Relaxed crystal structures

AlGeAsO6 (P42nm), relaxed in r2SCAN:
{"group": "P4_2nm", "cell": {"a": 4.374, "c": 8.506}, "sites": [["As", "2a", 0, 0, 0], ["Al", "2a", 0, 0, 0.3335], ["Ge", "2a", 0, 0, 0.665], ["O", "4c", 0.3005, 0.3005, -0.0005], ["O", "4c", 0.3082, 0.3082, 0.3366], ["O", "4c", 0.3081, 0.3081, 0.6624]]}

Al2GeSiAs2O12 (Cmm2), relaxed in r2SCAN:
{"group": "Cmm2", "cell": {"a": 6.123, "b": 6.138, "c": 8.408}, "sites": [["As", "2a", 0, 0, 0], ["Al", "2a", 0, 0, 0.3409], ["Si", "2a", 0, 0, 0.6687], ["As", "2b", 0, 0.5, 0.5085], ["Al", "2b", 0, 0.5, 0.8346], ["Ge", "2b", 0, 0.5, 0.1696], ["O", "4d", 0.3005, 0, 1.0013], ["O", "4d", 0.3079, 0, 0.3431], ["O", "4d", 0.3001, 0, 0.6676], ["O", "4e", 0, 0.1943, 0.5128], ["O", "4e", 0, 0.1878, 0.8312], ["O", "4e", 0, 0.1922, 0.166]]}

Al2TeO6 (P-31m), relaxed in r2SCAN:
{"group": "P-31m", "cell": {"a": 4.766, "c": 4.236}, "sites": [["Te", "1a", 0, 0, 0], ["Al", "2d", "1/3", "2/3", 0.5], ["O", "6k", 0.3358, 0, 0.2576]]}

Al2TeO6 (P321), relaxed in r2SCAN:
{"group": "P321", "cell": {"a": 8.296, "c": 4.35}, "sites": [["Te", "1a", 0, 0, 0], ["Te", "2d", "1/3", "2/3", 0.5097], ["Al", "3e", 0.3576, 0, 0], ["Al", "3f", 0.6928, 0, 0.5], ["O", "6g", 0.1028, 0.2245, 0.7671], ["O", "6g", 0.4297, 0.5389, 0.7459], ["O", "6g", 0.2244, 0.7826, 0.2726]]}
